Relaxed structures from a DFT study of an adlayer of iPr-dad on Co(0001)

They can include metastable forms and reference structures, such as a clean host or a free molecule. Learned potentials proposed many of the starting structures, and made any amorphous part.

A slab (C16Co100H32N4, net moment 162.4 μB), relaxed in rev-vdW-DF2 with the first 50 atoms held:
152
Lattice="12.3913 0 0 -6.1956 10.7311 0 0 0 27.5" pbc="T T F"
Co 0 1.431 6
Co 2.478 1.431 6
Co 4.956 1.431 6
Co 7.435 1.431 6
Co 9.913 1.431 6
Co -1.239 3.577 6
Co 1.239 3.577 6
Co 3.717 3.577 6
Co 6.196 3.577 6
Co 8.674 3.577 6
Co -2.478 5.723 6
Co 0 5.723 6
Co 2.478 5.723 6
Co 4.957 5.723 6
Co 7.435 5.723 6
Co -3.717 7.87 6
Co -1.239 7.87 6
Co 1.239 7.87 6
Co 3.717 7.87 6
Co 6.196 7.87 6
Co -4.957 10.016 6
Co -2.478 10.016 6
Co 0 10.016 6
Co 2.478 10.016 6
Co 4.957 10.016 6
Co 1.239 0.715 8.001
Co 3.717 0.715 8.001
Co 6.196 0.715 8.001
Co 8.674 0.715 8.001
Co 11.152 0.715 8.001
Co 0 2.862 8.001
Co 2.478 2.862 8.001
Co 4.957 2.862 8.001
Co 7.435 2.862 8.001
Co 9.913 2.862 8.001
Co -1.239 5.008 8.001
Co 1.239 5.008 8.001
Co 3.717 5.008 8.001
Co 6.196 5.008 8.001
Co 8.674 5.008 8.001
Co -2.478 7.154 8.001
Co 0 7.154 8.001
Co 2.478 7.154 8.001
Co 4.957 7.154 8.001
Co 7.435 7.154 8.001
Co -3.717 9.3 8.001
Co -1.239 9.3 8.001
Co 1.239 9.3 8.001
Co 3.717 9.3 8.001
Co 6.196 9.3 8.001
Co 0.001 1.441 10.039
Co 4.93 1.437 10.043
Co 9.896 1.419 10.035
Co -1.234 3.567 10.036
Co 3.722 3.589 10.009
Co 6.203 3.574 10.023
Co 8.677 3.575 10.031
Co -2.48 5.725 10.031
Co 4.964 5.737 10.029
Co 7.438 5.721 10.029
Co 3.735 7.844 10.043
Co -3.715 7.87 10.025
Co -1.239 7.872 10.028
Co 6.191 7.866 10.033
Co -4.96 10.031 10.032
Co -2.485 10.04 10.048
Co -0.003 10.017 10.031
Co 4.957 10.019 10.007
Co 2.465 1.444 10.076
Co 7.439 1.421 10.052
Co 1.238 3.575 10.079
Co 0.013 5.718 10.051
Co 2.464 5.725 10.052
Co 1.244 7.884 10.056
Co 2.469 10.011 10.061
Co 6.12 0.748 11.944
Co 11.153 0.719 11.937
Co -1.286 5.024 11.949
Co 3.761 5.045 11.937
Co -3.72 9.254 11.944
Co 6.208 9.296 11.941
Co 1.195 0.697 12.036
Co -0.049 2.849 12.044
Co 9.888 2.831 11.96
Co 5.005 2.894 11.955
Co 7.447 2.855 11.975
Co 2.616 2.96 12.027
Co 6.222 4.998 11.961
Co 8.671 4.993 11.971
Co 7.46 7.133 11.958
Co -2.47 7.153 11.975
Co -0.009 7.168 11.965
Co 2.452 7.166 12.003
Co -1.264 9.294 11.96
Co 3.76 9.308 11.954
Co 3.652 0.699 12.083
Co 8.637 0.696 12.086
Co 1.187 4.995 12.076
Co 5.041 7.117 12.136
Co 1.147 9.342 12.058
N 2.287 0.875 13.622
N 0.641 3.735 13.614
C 3.417 8.229 13.646
N 1.973 10.249 13.631
H 2.46 7.618 13.837
C 2.712 2.181 13.913
C 1.984 3.449 13.907
N 4.651 7.593 13.863
C 3.239 9.662 13.862
H -1.102 4.728 14.159
H -3.95 9.61 14.176
H 6.522 0.508 14.401
H 3.642 2.264 14.498
H 2.52 4.213 14.489
H 3.943 10.18 14.529
C -0.223 4.305 14.694
H 6.674 5.908 14.73
H 7.227 7.596 14.669
C -3.869 10.583 14.709
C 7.451 0.068 14.815
H 8.483 1.98 14.805
H 0.817 6.21 14.79
H -1.71 10.481 14.799
H -1.185 2.389 15.017
H -6.01 10.723 15.019
C 6.583 6.891 15.221
C 5.136 7.356 15.222
H 0.302 8.891 15.239
H 4.284 5.376 15.425
C 8.223 1.182 15.519
C 0.431 5.439 15.476
C -2.561 10.566 15.491
C -0.733 3.197 15.61
C -5.086 10.719 15.618
H 5.073 8.325 15.763
C 0.889 9.659 15.765
C 4.233 6.348 15.944
H 9.149 0.81 15.985
H 3.186 6.685 15.957
H 3.761 0.736 16.112
H 1.252 5.08 16.116
H -0.32 5.91 16.13
H 1.158 0.924 16.194
H 0.091 2.779 16.21
H 1.798 9.187 16.173
H -2.547 9.693 16.16
H 7.602 1.617 16.317
H -1.492 3.597 16.301
H 6.959 6.804 16.252
H -5.123 9.88 16.33
H 0.295 10.039 16.611
H 4.563 6.21 16.985

A slab (C16Co100H32N4, net moment 162.3 μB), relaxed in rev-vdW-DF2 with the first 50 atoms held:
152
Lattice="12.3913 0 0 -6.1956 10.7311 0 0 0 27.5" pbc="T T F"
Co 0 1.431 6
Co 2.478 1.431 6
Co 4.956 1.431 6
Co 7.435 1.431 6
Co 9.913 1.431 6
Co -1.239 3.577 6
Co 1.239 3.577 6
Co 3.717 3.577 6
Co 6.196 3.577 6
Co 8.674 3.577 6
Co -2.478 5.723 6
Co 0 5.723 6
Co 2.478 5.723 6
Co 4.957 5.723 6
Co 7.435 5.723 6
Co -3.717 7.87 6
Co -1.239 7.87 6
Co 1.239 7.87 6
Co 3.717 7.87 6
Co 6.196 7.87 6
Co -4.957 10.016 6
Co -2.478 10.016 6
Co 0 10.016 6
Co 2.478 10.016 6
Co 4.957 10.016 6
Co 1.239 0.715 8.001
Co 3.717 0.715 8.001
Co 6.196 0.715 8.001
Co 8.674 0.715 8.001
Co 11.152 0.715 8.001
Co 0 2.862 8.001
Co 2.478 2.862 8.001
Co 4.957 2.862 8.001
Co 7.435 2.862 8.001
Co 9.913 2.862 8.001
Co -1.239 5.008 8.001
Co 1.239 5.008 8.001
Co 3.717 5.008 8.001
Co 6.196 5.008 8.001
Co 8.674 5.008 8.001
Co -2.478 7.154 8.001
Co 0 7.154 8.001
Co 2.478 7.154 8.001
Co 4.957 7.154 8.001
Co 7.435 7.154 8.001
Co -3.717 9.3 8.001
Co -1.239 9.3 8.001
Co 1.239 9.3 8.001
Co 3.717 9.3 8.001
Co 6.196 9.3 8.001
Co -0.012 1.433 10.03
Co 2.476 1.427 10.046
Co 4.94 1.421 10.039
Co 7.426 1.443 10.035
Co 9.898 1.44 10.04
Co -1.26 3.572 10.042
Co 1.232 3.577 10.028
Co 3.71 3.574 10.026
Co -2.499 5.715 10.044
Co 0.007 5.734 10.029
Co 2.481 5.721 10.025
Co 4.973 5.716 10.043
Co -1.233 7.839 10.001
Co -3.714 7.882 10.044
Co 3.723 7.875 10.027
Co 6.196 7.871 10.024
Co -2.501 10.019 10.029
Co 0.024 10.012 10.01
Co 2.469 10.011 10.043
Co 4.952 10.024 10.032
Co 6.2 3.596 10.069
Co 8.654 3.579 10.092
Co 7.438 5.708 10.054
Co 1.238 7.877 10.062
Co -4.95 10.009 10.05
Co 6.183 0.677 11.948
Co -1.177 5.037 11.931
Co 2.531 7.134 11.949
Co -1.225 9.303 11.865
Co 1.181 0.74 11.955
Co 8.66 0.679 11.957
Co 11.127 0.726 11.973
Co 4.922 2.83 11.954
Co 0.003 2.869 11.964
Co 2.466 2.863 11.967
Co 9.919 2.888 12.046
Co 1.26 5.003 11.966
Co 3.716 5 11.957
Co -2.469 7.164 11.962
Co 4.97 7.174 11.958
Co 7.457 7.176 11.951
Co 3.726 9.307 11.975
Co 6.186 9.308 11.967
Co 3.654 0.712 12.062
Co 7.36 2.76 12.078
Co 6.177 5.044 12.113
Co 8.722 5.05 12.082
Co 0.057 7.16 12.061
Co -3.742 9.302 12.1
Co 1.255 9.281 12.106
N 9.255 3.886 13.602
N 0.404 8.307 13.634
N -2.873 10.243 13.626
C -0.99 8.574 13.734
C -1.481 9.965 13.726
C 8.21 2.979 13.896
N 6.359 4.679 13.907
C 6.812 3.367 13.993
H -1.451 4.906 14.236
H -1.636 7.827 14.232
H -0.832 10.707 14.228
H 5.018 7.149 14.315
H 1.545 0.09 14.509
H 8.474 2.07 14.457
H 3.643 5.02 14.49
H 2.169 7.607 14.451
H 6.196 2.659 14.577
H 3.064 2.015 14.71
H -1.046 2.484 14.701
C -2.245 4.298 14.721
H 0.507 5.82 14.845
H 6.722 7.158 14.836
C 1.169 7.885 14.839
C -3.614 10.648 14.853
C 5.715 5.244 15.109
C 5.724 6.765 15.078
H -3.461 6.043 15.16
C 4.297 4.715 15.33
H 1.797 9.922 15.251
C -1.569 3.125 15.428
H 4.277 3.621 15.399
H -3.991 8.577 15.389
C 3.106 1.212 15.461
C 0.573 6.67 15.542
C 9.383 5.194 15.695
H 4.147 1.106 15.811
C 1.333 9.077 15.783
H -0.431 6.886 15.941
C -3.617 9.498 15.859
H 10.096 2.509 15.983
H 6.339 4.916 15.964
H 5.404 7.169 16.052
H -0.832 3.505 16.152
H 8.579 4.627 16.191
H -2.6 9.307 16.241
H 0.355 9.401 16.177
H 2.49 1.506 16.325
H 3.875 5.126 16.262
H 1.213 6.377 16.388
H -2.334 5.577 16.476
H 1.97 8.805 16.638
H -4.261 9.742 16.717

A slab (C24Co100H48N6, net moment 162.1 μB), relaxed in rev-vdW-DF2 with the first 50 atoms held:
178
Lattice="12.3913 0 0 -6.1956 10.7311 0 0 0 27.5" pbc="T T F"
Co 0 1.431 6
Co 2.478 1.431 6
Co 4.956 1.431 6
Co 7.435 1.431 6
Co 9.913 1.431 6
Co -1.239 3.577 6
Co 1.239 3.577 6
Co 3.717 3.577 6
Co 6.196 3.577 6
Co 8.674 3.577 6
Co -2.478 5.723 6
Co 0 5.723 6
Co 2.478 5.723 6
Co 4.957 5.723 6
Co 7.435 5.723 6
Co -3.717 7.87 6
Co -1.239 7.87 6
Co 1.239 7.87 6
Co 3.717 7.87 6
Co 6.196 7.87 6
Co -4.957 10.016 6
Co -2.478 10.016 6
Co 0 10.016 6
Co 2.478 10.016 6
Co 4.957 10.016 6
Co 1.239 0.715 8.001
Co 3.717 0.715 8.001
Co 6.196 0.715 8.001
Co 8.674 0.715 8.001
Co 11.152 0.715 8.001
Co 0 2.862 8.001
Co 2.478 2.862 8.001
Co 4.957 2.862 8.001
Co 7.435 2.862 8.001
Co 9.913 2.862 8.001
Co -1.239 5.008 8.001
Co 1.239 5.008 8.001
Co 3.717 5.008 8.001
Co 6.196 5.008 8.001
Co 8.674 5.008 8.001
Co -2.478 7.154 8.001
Co 0 7.154 8.001
Co 2.478 7.154 8.001
Co 4.957 7.154 8.001
Co 7.435 7.154 8.001
Co -3.717 9.3 8.001
Co -1.239 9.3 8.001
Co 1.239 9.3 8.001
Co 3.717 9.3 8.001
Co 6.196 9.3 8.001
Co 2.474 1.439 10.049
Co 4.964 1.448 10.043
Co 7.419 1.427 10.033
Co 9.926 1.417 10.033
Co -1.233 3.587 10.033
Co 1.257 3.564 10.029
Co 3.727 3.566 10.038
Co 6.187 3.575 10.032
Co 8.682 3.594 10.032
Co -0.009 5.719 10.04
Co 2.482 5.724 10.011
Co 4.96 5.741 10.028
Co -3.752 7.861 9.986
Co 1.223 7.862 10.028
Co 3.722 7.885 10.044
Co -4.955 10.046 9.992
Co -2.459 9.985 9.972
Co 2.489 10.009 10.035
Co -0.002 1.413 10.06
Co -2.462 5.707 10.058
Co 7.458 5.731 10.073
Co -1.228 7.859 10.053
Co 6.184 7.864 10.062
Co -0.017 10.028 10.062
Co 4.947 10.009 10.066
Co 3.751 0.553 11.894
Co 8.632 0.738 11.937
Co 9.921 2.82 11.933
Co -0.021 2.865 11.939
Co 7.472 2.891 11.93
Co 1.261 5.001 11.934
Co 3.716 5.01 11.94
Co 6.205 4.975 11.935
Co -2.633 7.203 11.927
Co 2.474 7.152 11.94
Co -3.719 9.298 11.858
Co 1.262 9.324 11.934
Co 2.515 2.882 12.043
Co 0.025 7.121 12.046
Co 4.904 7.143 12.048
Co 6.321 9.392 11.96
Co 11.104 0.697 12.071
Co 1.262 0.816 12.093
Co 6.203 0.775 12.079
Co 4.96 2.893 12.069
Co -1.206 4.984 12.077
Co 8.735 4.973 12.093
Co 7.329 7.136 12.091
Co -1.181 9.216 12.072
Co 3.682 9.303 12.087
N 5.312 1.795 13.647
N -0.728 7.952 13.648
N 4.468 10.22 13.647
C 3.022 0.688 13.72
N 2.223 1.85 13.673
N -2.241 5.206 13.711
N 5.959 7.333 13.665
C 4.484 0.68 13.779
C -2.831 6.47 13.78
C -2.111 7.758 13.775
C 6.493 8.62 13.829
C 5.824 9.919 13.836
H 1.355 4.458 14.348
H -3.773 6.537 14.347
H -2.666 8.526 14.341
H -3.602 10.555 14.261
H -1.298 10.558 14.331
H 9.085 0.592 14.381
H 6.881 2.835 14.382
H 8.655 2.963 14.425
H 0.121 3.194 14.385
H 3.834 5.733 14.446
H 1.782 7.068 14.403
H -4.945 8.68 14.385
H -5.979 10.673 14.379
H 6.253 5.463 14.558
H 0.666 9.185 14.591
C 9.939 0.049 14.82
C 6.108 2.204 14.825
H -1.532 3.629 14.834
H 7.205 0.34 14.864
C 1 3.587 14.922
C 5.849 6.446 14.867
C 0.063 8.304 14.866
H 11.301 1.731 15.028
C 2.069 2.526 14.989
C -2.277 4.414 14.972
H 7.956 4.471 15.086
H 2.686 8.927 15.108
H 3.024 3.042 15.162
C 8.778 3.746 15.186
H 0.475 6.208 15.201
C 4.377 6.277 15.238
C 1.016 7.157 15.19
H 4.796 3.861 15.288
H 3.913 7.261 15.339
C 6.746 1.043 15.569
C 10.761 1.015 15.659
C 3.235 9.656 15.709
C 5.327 3.062 15.813
H 0.697 3.922 15.925
H 7.686 7.123 15.907
H -1.491 9.473 15.927
H 1.011 0.901 16.023
H -0.966 5.745 16.123
C 6.617 6.95 16.093
C -0.783 8.649 16.097
H 6.007 0.509 16.182
H 7.524 1.417 16.25
C 1.883 1.553 16.158
H 8.714 3.294 16.188
C -1.915 5.214 16.222
H 4.263 5.737 16.192
H 1.512 7.301 16.163
H 4.083 9.149 16.195
H 11.484 0.475 16.288
H 2.767 0.913 16.295
H 10.098 1.571 16.337
H 4.608 2.46 16.388
H -1.359 7.784 16.447
H 6.026 3.519 16.533
H -2.701 5.944 16.473
H 6.184 7.89 16.47
H 2.577 10.045 16.502
H 6.538 6.198 16.893
H -0.108 8.956 16.91
H 1.739 2.125 17.087
H -1.827 4.52 17.073

A slab (C24Co100H48N6, net moment 162 μB), relaxed in rev-vdW-DF2 with the first 50 atoms held:
178
Lattice="12.3913 0 0 -6.1956 10.7311 0 0 0 27.5" pbc="T T F"
Co 0 1.431 6
Co 2.478 1.431 6
Co 4.956 1.431 6
Co 7.435 1.431 6
Co 9.913 1.431 6
Co -1.239 3.577 6
Co 1.239 3.577 6
Co 3.717 3.577 6
Co 6.196 3.577 6
Co 8.674 3.577 6
Co -2.478 5.723 6
Co 0 5.723 6
Co 2.478 5.723 6
Co 4.957 5.723 6
Co 7.435 5.723 6
Co -3.717 7.87 6
Co -1.239 7.87 6
Co 1.239 7.87 6
Co 3.717 7.87 6
Co 6.196 7.87 6
Co -4.957 10.016 6
Co -2.478 10.016 6
Co 0 10.016 6
Co 2.478 10.016 6
Co 4.957 10.016 6
Co 1.239 0.715 8.001
Co 3.717 0.715 8.001
Co 6.196 0.715 8.001
Co 8.674 0.715 8.001
Co 11.152 0.715 8.001
Co 0 2.862 8.001
Co 2.478 2.862 8.001
Co 4.957 2.862 8.001
Co 7.435 2.862 8.001
Co 9.913 2.862 8.001
Co -1.239 5.008 8.001
Co 1.239 5.008 8.001
Co 3.717 5.008 8.001
Co 6.196 5.008 8.001
Co 8.674 5.008 8.001
Co -2.478 7.154 8.001
Co 0 7.154 8.001
Co 2.478 7.154 8.001
Co 4.957 7.154 8.001
Co 7.435 7.154 8.001
Co -3.717 9.3 8.001
Co -1.239 9.3 8.001
Co 1.239 9.3 8.001
Co 3.717 9.3 8.001
Co 6.196 9.3 8.001
Co 2.476 1.44 10.049
Co 4.968 1.449 10.039
Co 7.421 1.428 10.031
Co 9.926 1.421 10.031
Co -1.234 3.588 10.037
Co 1.26 3.562 10.032
Co 3.731 3.564 10.045
Co 6.187 3.576 10.035
Co 8.681 3.596 10.033
Co -0.01 5.715 10.043
Co 2.483 5.72 10.013
Co 4.959 5.743 10.032
Co -3.755 7.861 9.985
Co 1.224 7.858 10.027
Co 3.721 7.885 10.047
Co -4.955 10.047 9.987
Co -2.459 9.981 9.969
Co 2.487 10.009 10.033
Co -0.001 1.415 10.059
Co -2.464 5.71 10.06
Co 7.454 5.735 10.071
Co -1.229 7.856 10.052
Co 6.181 7.866 10.064
Co -0.016 10.023 10.056
Co 4.942 10.012 10.06
Co 3.762 0.548 11.885
Co 8.634 0.738 11.935
Co 9.919 2.822 11.938
Co -0.021 2.872 11.942
Co 7.475 2.889 11.935
Co 1.259 4.995 11.938
Co 3.72 5.005 11.945
Co 6.201 4.977 11.939
Co 2.474 7.146 11.94
Co -2.641 7.212 11.928
Co -3.721 9.305 11.855
Co 1.265 9.316 11.929
Co 6.314 9.407 11.947
Co 0.025 7.113 12.043
Co 11.102 0.707 12.066
Co 1.265 0.82 12.091
Co 6.216 0.757 12.062
Co 2.524 2.877 12.053
Co 4.977 2.878 12.082
Co -1.218 4.985 12.086
Co 8.723 4.974 12.085
Co 4.903 7.15 12.06
Co 7.322 7.147 12.094
Co -1.177 9.21 12.073
Co 3.679 9.308 12.087
N 5.379 1.726 13.637
N -0.716 7.926 13.649
N 4.445 10.257 13.64
C 3.051 0.662 13.707
N 2.254 1.827 13.679
N -2.346 5.215 13.682
N 5.935 7.396 13.685
C 4.515 0.635 13.771
C -2.86 6.508 13.799
C -2.102 7.764 13.777
C 6.483 8.679 13.811
C 5.807 9.978 13.815
H -3.578 10.524 14.24
H 1.433 4.382 14.309
H -2.639 8.552 14.334
H -1.285 10.499 14.316
H 0.195 0.006 14.357
H 9.041 0.603 14.384
H 7.088 2.575 14.358
H 3.872 5.747 14.443
H -3.8 6.607 14.363
H 1.81 7.071 14.372
H -4.954 8.747 14.363
H 7.779 4.22 14.546
H 10.236 3.373 14.564
H 0.655 9.175 14.603
H 0.142 3.238 14.731
H 6.312 5.585 14.662
C 9.917 0.084 14.816
C 6.202 2.11 14.81
C -2.49 4.368 14.892
C 5.841 6.547 14.915
C 0.075 8.276 14.867
H 11.289 1.765 14.988
C 2.154 2.48 15.01
C 1.142 3.591 15.022
H 7.144 0.176 15.069
H 5.011 3.894 15.059
H 2.692 8.952 15.138
H 3.136 2.95 15.169
H 0.523 6.2 15.2
C 1.055 7.151 15.171
C 4.377 6.29 15.261
C 8.472 4.274 15.394
H 3.856 7.239 15.4
C 10.728 1.08 15.635
C 6.673 0.955 15.676
C 5.476 3.125 15.684
C 3.258 9.684 15.719
H -0.62 5.067 15.792
H 1.045 0.88 16.028
H 8.36 3.376 16.018
H 1.095 4.03 16.029
H 8.208 5.138 16.018
H 7.618 7.333 15.982
H -1.513 9.365 15.964
C -1.649 4.857 16.07
C 6.544 7.149 16.135
H 1.563 7.307 16.136
C -0.775 8.564 16.108
C 1.946 1.492 16.164
H 4.289 5.7 16.188
H 4.131 9.184 16.165
H 5.848 0.518 16.255
H 11.436 0.565 16.301
H 2.805 0.813 16.279
H 10.053 1.67 16.273
H 4.7 2.627 16.285
H 7.417 1.326 16.399
H 6.171 3.605 16.388
H -1.313 7.662 16.431
H 6.08 8.105 16.427
H -2.094 5.77 16.492
H 2.632 10.062 16.543
H -1.643 4.093 16.864
H -0.108 8.87 16.928
H 6.443 6.456 16.983
H 1.835 2.051 17.106

A slab (C24Co100H48N6, net moment 162 μB), relaxed in rev-vdW-DF2 with the first 50 atoms held:
178
Lattice="12.3913 0 0 -6.1956 10.7311 0 0 0 27.5" pbc="T T F"
Co 0 1.431 6
Co 2.478 1.431 6
Co 4.956 1.431 6
Co 7.435 1.431 6
Co 9.913 1.431 6
Co -1.239 3.577 6
Co 1.239 3.577 6
Co 3.717 3.577 6
Co 6.196 3.577 6
Co 8.674 3.577 6
Co -2.478 5.723 6
Co 0 5.723 6
Co 2.478 5.723 6
Co 4.957 5.723 6
Co 7.435 5.723 6
Co -3.717 7.87 6
Co -1.239 7.87 6
Co 1.239 7.87 6
Co 3.717 7.87 6
Co 6.196 7.87 6
Co -4.957 10.016 6
Co -2.478 10.016 6
Co 0 10.016 6
Co 2.478 10.016 6
Co 4.957 10.016 6
Co 1.239 0.715 8.001
Co 3.717 0.715 8.001
Co 6.196 0.715 8.001
Co 8.674 0.715 8.001
Co 11.152 0.715 8.001
Co 0 2.862 8.001
Co 2.478 2.862 8.001
Co 4.957 2.862 8.001
Co 7.435 2.862 8.001
Co 9.913 2.862 8.001
Co -1.239 5.008 8.001
Co 1.239 5.008 8.001
Co 3.717 5.008 8.001
Co 6.196 5.008 8.001
Co 8.674 5.008 8.001
Co -2.478 7.154 8.001
Co 0 7.154 8.001
Co 2.478 7.154 8.001
Co 4.957 7.154 8.001
Co 7.435 7.154 8.001
Co -3.717 9.3 8.001
Co -1.239 9.3 8.001
Co 1.239 9.3 8.001
Co 3.717 9.3 8.001
Co 6.196 9.3 8.001
Co 2.477 1.44 10.049
Co 4.968 1.449 10.039
Co 7.421 1.428 10.031
Co 9.926 1.421 10.031
Co -1.233 3.588 10.038
Co 1.26 3.563 10.032
Co 3.731 3.564 10.044
Co 6.188 3.576 10.035
Co 8.681 3.596 10.033
Co -0.01 5.715 10.044
Co 2.483 5.721 10.013
Co 4.959 5.744 10.031
Co -3.755 7.862 9.985
Co 1.224 7.859 10.028
Co 3.721 7.885 10.046
Co -4.954 10.047 9.987
Co -2.458 9.982 9.969
Co 2.487 10.009 10.033
Co 0 1.415 10.059
Co -2.464 5.71 10.06
Co 7.454 5.735 10.071
Co -1.228 7.856 10.053
Co 6.181 7.866 10.063
Co -0.016 10.023 10.057
Co 4.942 10.012 10.06
Co 3.762 0.548 11.886
Co 8.635 0.738 11.935
Co 9.92 2.822 11.937
Co -0.02 2.872 11.942
Co 7.475 2.89 11.935
Co 1.259 4.995 11.939
Co 3.72 5.006 11.944
Co 6.201 4.978 11.938
Co 2.474 7.147 11.941
Co -2.641 7.211 11.928
Co -3.721 9.305 11.855
Co 1.265 9.316 11.931
Co 6.316 9.407 11.947
Co 0.025 7.113 12.046
Co 11.104 0.708 12.064
Co 1.266 0.82 12.091
Co 6.216 0.758 12.062
Co 2.524 2.876 12.051
Co 4.978 2.879 12.081
Co -1.218 4.985 12.087
Co 8.722 4.974 12.085
Co 7.322 7.147 12.095
Co 4.903 7.151 12.059
Co -1.177 9.21 12.073
Co 3.68 9.31 12.088
N 5.38 1.731 13.637
N 4.452 10.261 13.639
C 3.054 0.665 13.709
N 2.256 1.83 13.679
N -2.349 5.213 13.682
N 5.932 7.395 13.684
N -0.72 7.927 13.652
C 4.517 0.64 13.772
C -2.863 6.507 13.799
C -2.106 7.763 13.778
C 6.484 8.676 13.812
C 5.814 9.977 13.815
H -3.575 10.528 14.241
H 1.444 4.394 14.304
H -2.645 8.551 14.332
H -1.282 10.505 14.318
H 0.204 0.003 14.357
H 9.054 0.615 14.384
H 7.086 2.588 14.354
H 3.866 5.743 14.436
H -3.803 6.605 14.362
H 1.795 7.072 14.381
H -4.952 8.739 14.363
H 10.225 3.369 14.563
H 7.772 4.232 14.556
H 0.644 9.183 14.608
H 0.153 3.251 14.728
H 6.304 5.582 14.662
C 9.926 0.09 14.816
C 6.206 2.114 14.808
C -2.493 4.367 14.893
C 5.833 6.545 14.914
C 0.065 8.283 14.872
H 7.161 0.184 15.048
H 11.304 1.767 14.994
C 2.164 2.49 15.006
C 1.154 3.603 15.018
H 5.011 3.893 15.077
H 2.69 8.962 15.13
H 3.147 2.958 15.16
H 0.516 6.212 15.233
C 1.047 7.163 15.185
C 4.368 6.288 15.255
C 8.47 4.282 15.401
H 3.845 7.239 15.389
C 10.742 1.079 15.638
C 6.691 0.957 15.663
C 5.479 3.118 15.693
C 3.26 9.689 15.714
H -0.615 5.05 15.785
H 1.052 0.9 16.036
H 8.356 3.385 16.026
H 1.108 4.043 16.024
H 8.215 5.147 16.027
H 7.607 7.33 15.987
H -1.527 9.374 15.962
C -1.645 4.849 16.067
C 6.533 7.146 16.137
H 1.562 7.333 16.144
C -0.79 8.573 16.109
H 5.873 0.512 16.247
C 1.957 1.507 16.166
H 4.276 5.701 16.183
H 4.13 9.182 16.158
H 11.449 0.559 16.301
H 2.813 0.825 16.279
H 10.069 1.668 16.281
H 4.705 2.613 16.29
H 7.438 1.328 16.383
H 6.175 3.592 16.401
H -1.33 7.672 16.431
H 6.068 8.101 16.428
H -2.079 5.768 16.489
H 2.636 10.067 16.539
H -1.643 4.087 16.863
H -0.127 8.88 16.932
H 6.429 6.452 16.984
H 1.854 2.071 17.105
